Relaxed structures: amorphous Fe38B28Co27Ta7

A learned potential made each cell by melting and quenching, and DFT then relaxed it at 0 K.

A cell of the glass, with its volume free (28 B, 27 Co, 38 Fe and 7 Ta atoms), relaxed in r2SCAN:
100
Lattice="10.0325 0 0 0 10.0325 0 0 0 10.0325" pbc="T T T"
B 4.36 7.28 0.231
Co 1.568 5.709 0.433
Co 7.766 6.365 0.428
Co 8.819 1.141 0.547
Co 2.428 7.877 0.595
Co 4.967 1.818 0.735
Fe 1.162 1.96 0.72
B 3.308 3.006 0.716
Fe 8.41 3.564 0.66
B 0.47 3.942 0.736
Fe 4.431 9.378 0.815
Fe 3.834 5.317 0.97
B 2.191 9.86 0.962
Fe 8.154 8.91 1.068
Fe 6.232 4.468 1.286
Co 0.119 7.507 1.303
Fe 5.963 7.337 1.688
B 6.439 9.637 1.788
B 3.879 7.355 1.971
Fe 6.84 2.138 2.093
Fe 2.947 1.317 2.166
Fe 2.064 3.921 2.168
Fe 9.556 5.256 2.151
Fe 0.525 0.23 2.32
B 8.33 7.173 2.257
Fe 9.606 2.703 2.489
Co 4.382 3.129 2.595
Fe 2 6.553 2.592
B 7.878 3.953 2.704
B 9.244 8.639 2.814
Co 2.853 8.965 2.783
Co 5.05 0.195 3.011
Co 8.171 0.516 2.977
B 0.915 8.376 3.159
Fe 4.186 5.386 3.329
Fe 7.162 5.944 3.404
Fe 7.242 8.477 3.487
Co 6.22 3.9 3.865
Fe 4.746 7.647 3.878
B 7.947 2.391 4.018
Fe 9.629 6.854 4.022
B 9.657 1.306 4.086
Co 1.283 2.588 4.109
B 3.176 3.619 4.297
Fe 1.443 5.009 4.286
Co 3.675 1.631 4.49
Co 6.026 1.725 4.455
Fe 8.944 4.193 4.488
Fe 1.804 0.343 4.584
B 3.835 9.449 4.721
Fe 9.773 9.306 4.781
B 6.448 7.357 5.018
Ta 2.212 7.663 4.979
Co 5.876 9.464 5.215
Co 5.659 5.619 5.376
Fe 7.955 0.717 5.507
Fe 3.321 5.412 5.639
B 0.597 3.787 5.69
B 9.969 5.473 5.751
Co 7.937 8.338 5.834
Co 4.577 3.301 5.979
Fe 7.939 5.983 5.956
Fe 10.005 1.682 6.065
Ta 7.003 3.504 6.302
B 6.151 1.252 6.434
Fe 0.191 7.495 6.452
Ta 2.304 2.558 6.633
Co 4.159 0.481 6.661
Ta 4.667 7.854 6.66
B 4.781 5.053 7.046
Fe 1.719 9.669 7.031
Fe 1.5 5.452 7.113
Co 9.463 3.865 7.262
B 2.338 7.469 7.26
B 9.469 5.863 7.437
Co 9.378 9.559 7.376
B 3.239 4.387 7.525
Co 6.777 9.609 7.533
Co 6.189 6.049 7.864
Fe 8.198 7.348 8.025
Ta 8.172 1.721 8.189
Co 5.6 1.701 8.265
Fe 0.681 1.571 8.351
B 4.989 9.775 8.526
Fe 3.443 6.198 8.627
Co 0.882 7.398 8.735
Co 3.321 8.659 8.684
Fe 7.441 4.436 8.818
Ta 4.818 3.817 9.014
B 8.238 9.405 9.081
Ta 3.091 1.136 9.193
B 9.946 3.214 9.216
Co 2.104 3.747 9.232
Fe 6.029 7.999 9.218
Fe 9.623 5.356 9.389
B 9.152 7.923 9.637
Fe 0.556 9.605 9.72
Fe 6.571 0.327 9.942
B 6.715 2.531 9.936
B 5.594 5.968 9.851

A cell of the glass, with its volume free (28 B, 27 Co, 38 Fe and 7 Ta atoms), relaxed in r2SCAN:
100
Lattice="10.0247 0 0 0 10.0247 0 0 0 10.0247" pbc="T T T"
B 1.679 7.741 0.014
Co 6.911 9.534 0.292
Fe 0.147 2.306 0.418
B 0.929 9.295 0.361
B 6.181 1.455 0.586
Fe 9.113 8.098 0.604
B 4.958 9.265 0.71
Fe 7.051 4.976 0.81
B 1.897 6.224 0.789
Co 1.369 4.307 0.948
B 3.415 5.058 0.87
Co 3.657 7.165 0.867
B 1.685 0.701 1.084
Co 9.803 6.096 1.546
Ta 3.955 1.295 1.729
Fe 8.151 1.43 1.687
Co 8.948 3.761 1.84
Fe 6.28 3.04 1.942
Ta 6.267 7.63 1.9
Co 5.074 5.312 2.049
B 7.931 9.393 1.997
Co 1.4 7.983 2.074
Fe 9.991 9.982 2.108
Co 3.345 3.579 2.311
Co 3.894 8.913 2.369
Fe 6.137 0.325 2.579
Fe 2.405 5.787 2.735
Ta 0.958 2.355 2.879
B 0.575 4.687 2.872
Fe 7.822 5.632 2.913
B 4.177 6.903 2.95
Fe 8.881 8.075 3.176
Fe 2.088 0.081 3.38
B 6.049 4.348 3.565
B 7.946 0.118 3.784
B 3.133 2.187 3.876
Co 5.124 2.4 3.907
Ta 7.77 2.664 4.049
Co 0.432 6.521 4.022
B 4.817 8.173 3.969
B 0.784 8.613 4.071
Co 2.702 7.805 4.24
Fe 4.006 4.803 4.324
Fe 5.826 6.357 4.29
Fe 4.182 0.169 4.507
Co 9.866 0.381 4.468
Fe 9.475 4.366 4.549
B 6.286 0.784 4.551
B 7.823 6.897 4.603
Fe 6.594 8.722 4.75
Fe 1.786 3.959 4.836
B 2.282 5.968 4.827
B 7.561 5.08 4.941
Co 1.936 1.557 5.377
Co 5.967 4.108 5.563
B 6.128 2.103 5.718
Fe 9.835 2.434 5.722
B 8.985 5.958 5.791
Ta 9.081 8.372 5.831
Co 7.768 0.738 5.915
Fe 3.955 2.791 5.986
B 4.79 5.817 5.991
Co 4.485 8.009 6.101
Ta 1.972 9.281 6.235
Fe 1.148 6.833 6.336
Fe 5.374 0.267 6.619
Fe 2.907 5.3 6.694
Ta 6.8 6.581 6.803
B 6.905 8.981 6.808
Fe 8.016 4.115 6.952
Co 9.804 0.478 7.101
Fe 0.354 4.625 7.063
Fe 1.788 2.845 7.372
Co 3.306 1.135 7.527
B 4.551 6.542 7.561
Fe 5.981 2.553 7.748
Fe 5.072 4.586 7.683
B 3.882 9.254 7.768
Fe 9.111 6.504 7.891
Fe 9.419 2.5 8.177
B 3.838 3.003 8.213
Fe 2.891 7.436 8.244
Fe 7.259 0.662 8.263
Co 8.192 8.597 8.297
Fe 0.551 8.458 8.383
Fe 5.529 8.344 8.619
B 6.877 4.721 8.734
Fe 1.343 0.72 8.784
B 0.974 3.839 9.044
Co 2.918 4.624 8.997
Co 0.996 6.04 9.036
Co 4.884 0.734 9.234
Fe 9.077 4.653 9.522
Fe 5.133 6.008 9.534
Co 7.397 6.843 9.579
Co 9.17 0.346 9.651
Co 7.551 2.789 9.669
Fe 3.017 9.404 9.811
Co 2.62 2.365 9.876
Fe 4.973 3.443 10.016

A cell of the glass, with its volume free (28 B, 27 Co, 38 Fe and 7 Ta atoms), relaxed in r2SCAN:
100
Lattice="10.0562 0 0 0 10.0562 0 0 0 10.0562" pbc="T T T"
Fe 7.847 3.246 0.047
Fe 3.489 9.38 0.025
Co 0.298 6.643 0.059
Co 6.017 0.526 0.296
Fe 6.585 5.38 0.331
B 8.308 6.736 0.391
Co 5.308 2.856 0.479
Fe 0.796 3.964 0.49
Fe 2.683 5.57 0.506
Fe 4.679 7.037 0.491
Co 2.714 1.967 0.787
Fe 7.353 8.507 0.821
Ta 0.846 9.991 0.909
B 4.3 0.934 1.018
B 3.573 3.775 0.953
Co 2.21 7.799 1.227
B 7.046 1.96 1.419
Fe 8.858 5.012 1.589
B 0.978 5.68 1.703
B 7.158 0.278 1.835
Fe 9.261 2.345 1.814
B 8.789 9.743 1.811
Co 5.227 8.938 1.936
Fe 4.82 5.102 2.095
Co 6.954 6.596 2.287
Co 3.044 0.145 2.441
Co 6.927 3.704 2.455
Ta 9.609 7.504 2.503
Co 1.341 2.042 2.628
Fe 2.511 4.107 2.618
Fe 5.468 1.322 2.655
B 1.627 8.742 2.9
Co 0.053 0.001 3.264
B 3.291 1.99 3.285
Fe 2.007 6.484 3.319
Co 7.455 9.032 3.306
Co 7.861 1.341 3.48
B 8.727 3.629 3.461
Co 0.386 4.664 3.451
Fe 3.701 8.154 3.484
B 6.072 5.088 3.75
B 5.409 9.286 3.923
Co 4.795 3.259 4.118
Co 8.071 5.471 4.101
Fe 3.977 5.479 4.316
Fe 9.909 2.193 4.436
Fe 6.027 7.298 4.399
B 6.19 1.758 4.504
Co 1.832 0.609 4.705
Fe 4.343 0.886 4.727
B 10.042 6.337 4.665
Fe 2.193 3.139 4.845
Co 1.197 8.182 4.844
Co 8.437 7.663 4.915
Fe 7.484 3.199 5.009
B 3.021 7.179 5.137
Fe 9.195 9.864 5.333
Fe 1.809 5.628 5.627
Fe 6.538 9.838 5.591
Co 5.909 4.884 5.683
Co 3.524 9.074 5.777
B 8.518 1.768 5.944
Ta 9.634 4.376 6.039
Fe 4.718 6.727 6.316
Co 3.735 4.266 6.49
Fe 3.021 1.663 6.645
Fe 7.468 6.323 6.605
Ta 5.718 2.328 6.703
B 1.743 3.768 6.841
B 6.21 8.036 6.77
Fe 1.242 9.678 6.82
B 4.729 0.218 6.884
Fe 0.511 1.912 6.853
B 7.399 4.263 6.863
Ta 9.94 7.31 6.935
B 7.877 8.493 6.929
Fe 2.508 7.512 7.159
Fe 8.636 0.353 7.5
B 3.149 9.768 7.725
Co 8.113 2.656 7.771
B 0.597 3.71 8.139
Fe 4.569 8.37 8.148
Fe 6.513 9.782 8.122
Co 1.534 5.56 8.2
Fe 4.169 5.843 8.399
Fe 5.999 4.157 8.457
B 0.118 0.07 8.733
Fe 4.447 1.186 8.729
Ta 8.812 5.141 8.729
Fe 6.728 7.178 8.726
Co 1.979 0.872 8.81
Ta 2.993 3.377 8.787
B 6.564 1.88 8.94
Fe 8.884 8.348 9.034
Co 1.332 8.458 8.969
Fe 0.055 2.128 9.327
B 2.896 7.252 9.303
B 5.634 8.733 9.834
Co 8.397 0.657 9.976
B 4.614 4.742 10.04

A cell of the glass, with its volume free (28 B, 27 Co, 38 Fe and 7 Ta atoms), relaxed in r2SCAN:
100
Lattice="10.0209 0 0 0 10.0209 0 0 0 10.0209" pbc="T T T"
Fe 8.061 0.652 0.107
Ta 5.072 1.103 0.128
B 0.133 4.155 0.058
B 3.914 3.149 0.296
Fe 1.556 5.78 0.311
B 3.407 6.944 0.299
Co 9.035 5.89 0.367
Co 0.159 2.229 0.461
Fe 8.198 3.509 0.818
B 0.159 0.21 0.943
B 5.078 7.241 0.897
Co 2.189 0.955 0.959
Fe 2.039 3.479 0.961
Fe 6.508 5.328 1.153
Fe 6.272 9.236 1.444
Co 3.659 8.898 1.454
Ta 3.993 5.24 1.83
B 2.306 7.196 1.753
Co 6.532 1.865 1.92
Co 8.727 9.209 1.965
Co 3.972 2.497 2.229
B 5.687 3.682 2.18
B 8.329 5.312 2.173
Fe 0.164 6.872 2.185
Fe 0.048 4.207 2.313
Co 7.763 7.14 2.327
Fe 8.945 1.736 2.383
Fe 1.094 9.003 2.376
Fe 5.245 7.515 2.848
B 7.397 0.368 2.896
Fe 1.298 2.197 3.023
Co 7.558 3.701 3.039
Co 1.834 5.463 3.073
Co 2.775 0.304 3.155
Ta 5.122 0.329 3.469
B 3.031 3.782 3.534
Fe 6.316 5.607 3.635
Co 3.025 7.823 3.626
B 9.408 8.212 3.671
Fe 7.208 8.561 4.019
Fe 9.108 0.309 4.178
Fe 5.197 3.27 4.196
Fe 8.898 5.576 4.2
Fe 7.133 1.79 4.624
Co 9.187 3.048 4.63
Co 3.88 5.512 4.592
Fe 3.104 2.009 4.735
Co 0.751 7.015 4.72
B 0.619 1.764 5.018
B 7.33 4.152 5.031
Ta 1.3 9.515 5.097
Ta 1.423 4.149 5.228
Fe 5.21 7.652 5.21
B 5.609 4.865 5.479
Fe 3.827 9.669 5.503
B 5.104 1.519 5.634
Co 8.831 8.361 5.699
Fe 7.207 6.187 5.932
Co 2.74 7.347 5.951
Fe 6.666 9.858 5.979
B 9.405 6.496 6.057
B 8.141 2.6 6.448
Fe 9.135 0.781 6.469
Fe 3.958 3.597 6.491
B 9.973 2.698 6.565
Fe 8.965 4.565 6.647
B 3.696 1.445 6.699
Fe 1.738 1.632 6.667
B 2.836 5.349 6.689
Co 6.471 3.587 6.761
Fe 4.771 5.943 6.986
B 4.275 8.173 7.099
Fe 0.966 5.846 7.264
Co 0.571 8.29 7.415
B 5.096 2.149 7.536
Co 6.229 8.081 7.476
Fe 2.616 9.452 7.561
Co 4.889 0.137 7.654
B 6.633 6.253 7.898
Fe 8.658 6.824 7.934
Co 6.926 1.426 7.995
Co 8.296 9.299 8.008
Fe 1.093 3.519 8.224
Fe 2.783 7.002 8.273
Co 8.792 2.78 8.437
Ta 0.598 0.645 8.693
Co 3.172 2 8.65
B 9.67 5.074 8.659
Fe 3.169 4.636 8.856
Fe 7.387 4.73 8.87
B 6.455 9.639 8.886
Co 5.33 3.501 8.972
B 0.446 6.888 8.996
Fe 5.135 6.008 9.276
Fe 4.52 8.475 9.265
B 3.093 0.048 9.468
B 6.953 2.529 9.677
Ta 7.202 7.602 9.869
Co 9.588 8.452 9.89
Fe 1.844 8.442 9.977
